Relaxed surfaces of HgSn3SbAs (P21/m)

Miller indices refer to the conventional cell with roughly a = 8.9 Å, b = 4.2 Å, c = 9.0 Å, beta = 93.3°. A slab's termination, or an adsorbate's site, needn't be the most stable one. Unless it was free, the lattice is the bulk crystal's, which may come from another functional.

A (100) slab with H added as an adsorbate (As4HHg4Sb4Sn12), relaxed in RPBE with the first 12 atoms held:
25
Lattice="8.3794 0 0 0 9.1652 0 0 0 21.2256" pbc="T T F"
Hg 1.047 7.326 5.891
Hg 5.237 7.326 5.891
Sb 1.047 4.264 5.959
Sb 5.237 4.264 5.959
Sn 1.047 1.276 6.373
Sn 5.237 1.276 6.373
Sn 3.142 4.13 7.995
Sn 7.332 4.13 7.995
As 3.142 0.977 8.331
As 7.332 0.977 8.331
Sn 3.142 7.261 8.406
Sn 7.332 7.261 8.406
As 5.237 7.276 10.24
Sn 5.237 1.101 10.286
Sn 1.048 1.192 10.268
As 1.046 7.451 10.426
Sn 1.048 4.294 10.708
Sn 5.236 4.327 10.69
Sn 2.829 7.117 12.613
Sn 7.643 7.112 12.614
Sb 3.154 4.083 12.715
Sb 7.32 4.08 12.713
Hg 3.009 1.044 12.929
Hg 7.472 1.039 12.93
H 1.046 7.087 13.549

A (100) slab with H added as an adsorbate (As4HHg4Sb4Sn12), relaxed in RPBE with the first 12 atoms held:
25
Lattice="8.3794 0 0 0 9.1652 0 0 0 21.2256" pbc="T T F"
Hg 1.047 7.326 5.891
Hg 5.237 7.326 5.891
Sb 1.047 4.264 5.959
Sb 5.237 4.264 5.959
Sn 1.047 1.276 6.373
Sn 5.237 1.276 6.373
Sn 3.142 4.13 7.995
Sn 7.332 4.13 7.995
As 3.142 0.977 8.331
As 7.332 0.977 8.331
Sn 3.142 7.261 8.406
Sn 7.332 7.261 8.406
Sn 1.048 1.114 10.306
As 1.025 7.355 10.437
As 5.24 7.456 10.353
Sn 5.277 4.231 10.684
Sn 1.024 4.258 10.706
Sn 4.7 1.111 10.774
Sn 3.22 6.989 12.29
Sn 7.27 7.163 12.344
Sb 3.158 4.054 12.675
Hg 7.243 1.092 12.754
Sb 7.344 4.143 12.751
Hg 2.916 0.867 13.056
H 2.168 0.743 14.577

A (100) slab with N added as an adsorbate (As4Hg4NSb4Sn12), relaxed in RPBE with the first 12 atoms held:
25
Lattice="8.3794 0 0 0 9.1652 0 0 0 21.2256" pbc="T T F"
Hg 1.047 7.326 5.891
Hg 5.237 7.326 5.891
Sb 1.047 4.264 5.959
Sb 5.237 4.264 5.959
Sn 1.047 1.276 6.373
Sn 5.237 1.276 6.373
Sn 3.142 4.13 7.995
Sn 7.332 4.13 7.995
As 3.142 0.977 8.331
As 7.332 0.977 8.331
Sn 3.142 7.261 8.406
Sn 7.332 7.261 8.406
As 1.004 7.527 10.237
Sn 0.958 1.245 10.288
Sn 5.247 4.032 10.445
As 5.331 6.983 10.454
Sn 5.65 1.03 10.649
Sn 1.023 4.688 10.817
Sn 2.969 7.239 12.287
Sb 7.436 2.97 12.385
N 2.318 5.248 12.409
Sb 3.797 3.912 13.023
Sn 6.224 5.732 12.976
Hg 5.706 8.976 15.218
Hg 1.485 0.631 16.996

A (100) slab with N added as an adsorbate (As4Hg4NSb4Sn12), relaxed in RPBE with the first 12 atoms held:
25
Lattice="8.3794 0 0 0 9.1652 0 0 0 21.2256" pbc="T T F"
Hg 1.047 7.326 5.891
Hg 5.237 7.326 5.891
Sb 1.047 4.264 5.959
Sb 5.237 4.264 5.959
Sn 1.047 1.276 6.373
Sn 5.237 1.276 6.373
Sn 3.142 4.13 7.995
Sn 7.332 4.13 7.995
As 3.142 0.977 8.331
As 7.332 0.977 8.331
Sn 3.142 7.261 8.406
Sn 7.332 7.261 8.406
As 5.237 7.258 10.162
Sn 5.237 0.864 10.347
Sn 1.047 1.079 10.256
As 1.048 7.321 10.304
Sn 1.048 4.381 10.76
Sn 5.236 4.513 10.805
Hg 3.161 1.407 12.681
Hg 7.311 1.407 12.682
Sb 3.114 4.359 12.793
Sb 7.359 4.359 12.792
Sn 2.689 7.492 12.983
Sn 7.783 7.493 12.988
N 1.048 7.798 14.132

A (100) slab with N added as an adsorbate (As4Hg4NSb4Sn12), relaxed in RPBE with the first 12 atoms held:
25
Lattice="8.3794 0 0 0 9.1652 0 0 0 21.2256" pbc="T T F"
Hg 1.047 7.326 5.891
Hg 5.237 7.326 5.891
Sb 1.047 4.264 5.959
Sb 5.237 4.264 5.959
Sn 1.047 1.276 6.373
Sn 5.237 1.276 6.373
Sn 3.142 4.13 7.995
Sn 7.332 4.13 7.995
As 3.142 0.977 8.331
As 7.332 0.977 8.331
Sn 3.142 7.261 8.406
Sn 7.332 7.261 8.406
As 1.026 7.253 10.238
As 5.259 7.258 10.236
Sn 0.79 1.431 10.442
Sn 5.504 1.42 10.454
Sn 1.129 4.535 10.637
Sn 5.157 4.536 10.632
Sb 7.328 3.33 12.308
Hg 7.345 0.166 12.815
Sb 3.143 4.62 12.795
Hg 3.152 1.814 12.975
Sn 1.428 7.649 13.074
Sn 4.877 7.644 13.074
N 3.155 8.832 13.238

A (100) slab with N added as an adsorbate (As4Hg4NSb4Sn12), relaxed in RPBE with the first 12 atoms held:
25
Lattice="8.3794 0 0 0 9.1652 0 0 0 21.2256" pbc="T T F"
Hg 1.047 7.326 5.891
Hg 5.237 7.326 5.891
Sb 1.047 4.264 5.959
Sb 5.237 4.264 5.959
Sn 1.047 1.276 6.373
Sn 5.237 1.276 6.373
Sn 3.142 4.13 7.995
Sn 7.332 4.13 7.995
As 3.142 0.977 8.331
As 7.332 0.977 8.331
Sn 3.142 7.261 8.406
Sn 7.332 7.261 8.406
As 1.047 7.78 10.057
Sn 5.237 1.064 10.317
Sn 1.047 1.389 10.312
As 5.237 7.266 10.581
Sn 5.237 4.212 10.763
Sn 1.047 4.449 11.017
N 1.047 6.721 11.641
Sn 3.074 6.966 12.664
Sn 7.4 6.966 12.664
Hg 3.08 0.885 12.903
Hg 7.394 0.885 12.903
Sb 3.248 3.902 12.898
Sb 7.226 3.902 12.898

A (001) slab with AsHgSb3Sn beyond the crystal's formula (As4Hg4Sb6Sn10), relaxed in r2SCAN+rVV10:
24
Lattice="4.1235 0 0 0 8.668 0 0 0 32.1422" pbc="T T F"
Sb 1.031 1.341 7.054
Sb 3.093 8.075 7.297
Sn 1.031 1.445 9.943
Hg 3.093 7.682 10.139
As 3.093 3.366 10.277
Sn 1.031 5.341 10.293
Hg 1.031 0.902 13.023
Sn 3.093 3.17 12.978
Sn 3.093 7.228 13.015
As 1.031 5.244 13.062
Sn 1.031 5.148 15.983
Sb 3.093 7.273 16.027
Sb 1.031 0.847 16.116
Sn 3.093 2.972 16.159
Sn 1.031 0.892 19.127
As 3.093 2.876 19.08
Hg 3.093 7.218 19.119
Sn 1.031 4.95 19.164
Sn 3.093 2.779 21.849
As 1.031 4.755 21.865
Hg 1.031 0.438 22.003
Sn 3.093 6.675 22.2
Sb 1.031 0.045 24.845
Sb 3.093 6.779 25.088

A (001) slab with As2Hg4Sb6Sn2 beyond the crystal's formula (As8Hg10Sb12Sn20), relaxed in r2SCAN+rVV10:
50
Lattice="8.247 0 0 0 8.668 0 0 0 38.0345" pbc="T T F"
Sb 5.157 1.224 9.986
Sb 1.025 1.278 10.002
Sb 3.066 7.983 10.228
Sb 7.24 7.973 10.245
Hg 5.15 4.948 10.258
Sn 1.029 1.379 12.894
Sn 5.152 1.383 12.88
Hg 3.096 7.6 13.072
Hg 7.211 7.608 13.088
As 3.102 3.319 13.198
As 7.203 3.318 13.207
Sn 1.024 5.284 13.247
Sn 5.156 5.307 13.306
Sn 3.09 3.114 15.896
Sn 7.214 3.109 15.914
Hg 1.026 0.84 15.978
Hg 5.154 0.836 15.967
As 1.029 5.182 16.03
Sn 3.085 7.195 15.972
Sn 7.219 7.187 15.97
As 5.151 5.169 16.117
Sn 1.029 5.145 18.914
Sn 5.155 5.153 18.936
Sb 5.16 0.84 19.049
Sb 1.025 0.854 19.048
Sb 3.087 7.28 18.986
Sb 7.222 7.266 18.987
Sn 3.092 2.967 19.099
Sn 7.218 2.975 19.121
As 3.096 2.951 21.917
As 7.218 2.938 22.005
Sn 1.028 0.934 22.064
Sn 5.162 0.925 22.062
Sn 1.033 5.011 22.121
Sn 5.157 5.006 22.138
Hg 3.093 7.284 22.067
Hg 7.221 7.28 22.057
Sn 3.091 2.813 24.728
Sn 7.223 2.836 24.788
As 1.044 4.802 24.827
As 5.145 4.801 24.836
Hg 1.036 0.513 24.946
Hg 5.151 0.521 24.963
Sn 7.218 6.741 25.141
Sn 3.095 6.737 25.155
Sb 1.007 0.147 27.79
Sb 5.181 0.137 27.807
Hg 3.097 3.173 27.776
Sb 7.222 6.842 28.032
Sb 3.09 6.896 28.049

A (001) slab with As4Hg4Sn6 beyond the crystal's formula (As8Hg8Sb4Sn18), relaxed in r2SCAN+rVV10:
38
Lattice="8.247 0 0 0 8.668 0 0 0 26.0984" pbc="T T F"
Sn 5.153 1.636 7.113
As 3.166 3.507 7.062
As 7.146 3.49 7.051
Sn 1.032 1.656 7.161
Hg 3.009 7.825 7.276
Hg 7.309 7.848 7.257
Sn 5.179 5.506 7.382
Sn 7.241 3.338 9.731
Sn 3.066 3.362 9.729
Hg 5.15 1.065 9.925
Hg 1.037 1.065 9.962
As 1.027 5.369 10.184
As 5.15 5.422 10.183
Sn 7.279 7.329 10.249
Sn 3.029 7.341 10.28
Sb 5.161 0.841 12.804
Sb 1.024 0.853 12.828
Sn 1.027 5.142 12.873
Sn 5.16 5.165 12.99
Sn 3.087 2.955 13.108
Sn 7.22 2.979 13.226
Sb 3.086 7.279 13.295
Sb 7.223 7.267 13.27
Sn 0.968 0.791 15.85
Sn 5.218 0.779 15.819
As 3.097 2.698 15.915
As 7.22 2.752 15.915
Hg 7.21 7.055 16.137
Hg 3.097 7.055 16.173
Sn 1.006 4.782 16.368
Sn 5.181 4.758 16.369
Sn 3.068 2.615 18.717
Hg 0.938 0.272 18.841
Hg 5.238 0.295 18.822
Sn 7.215 6.464 18.937
As 1.101 4.63 19.047
As 5.081 4.613 19.036
Sn 3.094 6.484 18.985

A (001) slab with As2Hg2Sb6 beyond the crystal's formula (As8Hg8Sb12Sn18), relaxed in r2SCAN+rVV10:
46
Lattice="8.247 0 0 0 8.668 0 0 0 32.1422" pbc="T T F"
Sb 1.039 0.94 7.17
Sb 5.16 0.754 7.437
Sb 7.32 7.586 7.411
Sb 2.999 7.58 7.459
Sn 1.024 1.659 10.017
Sn 5.16 1.573 10.208
As 3.161 3.39 10.153
As 7.146 3.402 10.158
Hg 7.588 7.381 10.209
Hg 2.746 7.411 10.259
Sn 5.154 5.414 10.377
Sn 3.047 3.225 12.841
Sn 7.261 3.235 12.851
Hg 5.165 0.827 12.998
Hg 1.041 0.916 13.01
Sn 3.007 7.249 13.097
Sn 7.319 7.24 13.058
As 1.047 5.187 13.207
As 5.154 5.217 13.16
Sn 1.043 5.118 15.89
Sb 5.174 0.834 15.952
Sn 5.146 5.17 15.951
Sb 1.006 0.849 16.055
Sb 7.241 7.271 16.087
Sn 3.101 2.95 16.191
Sb 3.073 7.286 16.19
Sn 7.204 3.002 16.252
As 7.2 2.933 18.935
Sn 5.24 0.871 19.046
As 3.093 2.903 18.982
Sn 0.928 0.88 19.084
Hg 7.206 7.204 19.133
Hg 3.082 7.293 19.144
Sn 0.986 4.885 19.292
Sn 5.2 4.895 19.301
Sn 3.093 2.706 21.765
Hg 0.659 0.739 21.933
Hg 5.501 0.709 21.884
Sn 3.088 6.547 21.935
As 1.101 4.718 21.985
As 5.086 4.73 21.989
Sn 7.223 6.461 22.125
Sb 0.927 0.534 24.731
Sb 5.248 0.54 24.683
Sb 3.087 7.366 24.705
Sb 7.208 7.18 24.972

A (001) slab with AsHg3Sb3Sn beyond the crystal's formula (As4Hg6Sb6Sn10), relaxed in r2SCAN+rVV10:
26
Lattice="4.1235 0 0 0 8.668 0 0 0 38.0345" pbc="T T F"
Sb 1.031 1.197 9.982
Hg 1.031 4.866 10.23
Sb 3.093 7.914 10.207
Sn 1.031 1.319 12.885
Hg 3.093 7.563 13.055
As 3.093 3.277 13.179
Sn 1.031 5.261 13.265
Sn 3.093 3.112 15.879
Sn 3.093 7.192 15.949
Hg 1.031 0.837 15.975
As 1.031 5.161 16.099
Sn 1.031 5.145 18.898
Sb 3.093 7.287 18.974
Sb 1.031 0.833 19.06
Sn 3.093 2.975 19.137
As 3.093 2.959 21.935
Sn 1.031 0.928 22.086
Hg 3.093 7.283 22.06
Sn 1.031 5.008 22.155
Sn 3.093 2.859 24.77
As 1.031 4.843 24.856
Hg 1.031 0.557 24.98
Sn 3.093 6.801 25.15
Sb 1.031 0.206 27.827
Hg 3.093 3.254 27.805
Sb 3.093 6.923 28.053

A (001) slab with Hg6Sb2 beyond the crystal's formula (As6Hg12Sb8Sn18), relaxed in r2SCAN+rVV10:
44
Lattice="4.1235 0 0 0 17.336 0 0 0 34.8356" pbc="T T F"
Hg 3.093 7.403 7.038
Hg 1.031 9.02 9.232
Hg 3.093 0.109 9.915
As 1.031 4.84 10.009
Sn 3.093 6.589 10.049
Hg 1.031 2.136 10.246
Sb 3.093 15.86 12.522
Sn 1.031 5.083 12.734
Sb 1.031 9.532 12.693
Sb 1.031 0.754 13.014
Sb 3.093 7.291 13.022
Sn 1.031 13.845 13.042
Sn 3.093 2.889 13.24
Sn 3.093 11.652 13.168
Sn 1.031 9.441 15.679
Hg 3.093 15.789 15.842
Hg 3.093 7.13 15.927
Sn 1.031 0.717 16.049
As 3.093 2.774 16
Sn 1.031 4.829 16.002
As 3.093 11.49 15.958
Sn 1.031 13.53 16.012
Sn 3.093 2.743 18.834
As 1.031 4.798 18.835
Sn 3.093 6.855 18.787
Sn 3.093 11.379 18.823
Hg 1.031 0.442 18.908
As 1.031 13.418 18.877
Hg 1.031 9.12 18.993
Sn 3.093 15.467 19.156
Sn 1.031 4.683 21.595
Sn 1.031 13.256 21.668
Sb 1.031 0.281 21.814
Sb 3.093 6.818 21.821
Sn 3.093 11.063 21.794
Sn 3.093 2.489 22.101
Sb 3.093 15.376 22.142
Sb 1.031 9.048 22.313
Hg 3.093 5.436 24.59
Sn 1.031 0.984 24.786
As 3.093 2.732 24.827
Hg 1.031 7.463 24.921
Hg 3.093 15.889 25.604
Hg 1.031 0.169 27.797

A (001) slab with As4Hg2Sn4 beyond the crystal's formula (As8Hg6Sb4Sn16), relaxed in r2SCAN+rVV10:
34
Lattice="4.1235 0 0 0 17.336 0 0 0 26.0984" pbc="T T F"
As 3.093 11.763 7.017
As 3.093 3.451 7.119
Hg 3.093 7.59 7.165
Sn 1.031 10.025 7.242
Sn 1.031 5.173 7.449
Sn 3.093 11.957 9.647
Hg 1.031 0.95 9.737
Sn 3.093 3.132 9.741
Hg 1.031 9.661 10.056
As 1.031 13.972 10.069
As 1.031 5.381 10.205
Sn 3.093 15.919 10.157
Sn 3.093 7.224 10.313
Sn 1.031 13.792 12.749
Sb 1.031 0.86 12.871
Sn 3.093 2.966 12.967
Sb 1.031 9.537 12.963
Sn 1.031 5.154 13.132
Sb 3.093 15.92 13.136
Sb 3.093 7.261 13.227
Sn 3.093 11.664 13.349
Sn 1.031 0.896 15.785
As 3.093 2.739 15.893
Sn 1.031 9.537 15.941
As 3.093 11.485 16.03
Hg 3.093 15.795 16.043
Sn 1.031 4.988 16.357
Hg 3.093 7.17 16.362
Sn 1.031 13.5 16.451
Sn 3.093 2.947 18.649
Hg 1.031 0.53 18.933
Sn 3.093 15.431 18.856
As 1.031 4.669 18.979
As 1.031 13.693 19.082

A (001) slab with Hg6Sb2Sn4 beyond the crystal's formula (As6Hg12Sb8Sn22), relaxed in r2SCAN+rVV10:
48
Lattice="4.1235 0 0 0 17.336 0 0 0 34.8356" pbc="T T F"
Hg 3.093 3.408 7.43
Hg 3.093 0.08 7.51
Sn 3.093 5.98 9.573
Hg 1.031 8.317 9.638
Hg 1.031 17.069 9.994
Sn 3.093 2.169 10.326
As 1.031 4.172 10.327
Sn 3.093 14.763 10.379
Sb 3.093 7.1 12.465
Sn 1.031 13.649 12.474
Sb 1.031 9.519 12.592
Sn 1.031 5.054 12.898
Sb 3.093 15.798 13.119
Sb 1.031 0.702 13.172
Sn 3.093 2.804 13.247
Sn 3.093 11.552 13.179
Sn 1.031 9.425 15.587
Hg 3.093 7.134 15.658
Sn 1.031 13.537 15.939
Sn 1.031 4.78 15.993
As 3.093 11.487 15.97
Sn 1.031 0.683 16.133
As 3.093 2.774 16.056
Hg 3.093 15.793 16.227
Hg 1.031 9.115 18.608
Sn 3.093 6.889 18.702
Sn 3.093 2.792 18.843
As 1.031 4.799 18.78
Sn 3.093 11.371 18.897
As 1.031 13.422 18.866
Hg 1.031 0.439 19.177
Sn 3.093 15.483 19.248
Sn 1.031 4.768 21.588
Sb 3.093 6.87 21.663
Sb 1.031 9.11 21.716
Sn 1.031 13.356 21.656
Sn 3.093 2.519 21.938
Sb 3.093 15.39 22.243
Sb 1.031 0.472 22.371
Sn 3.093 11.259 22.361
As 3.093 3.4 24.508
Sn 1.031 5.403 24.51
Sn 1.031 10.145 24.457
Hg 3.093 7.839 24.841
Hg 3.093 16.592 25.197
Sn 1.031 1.592 25.262
Hg 1.031 7.492 27.325
Hg 1.031 4.164 27.405
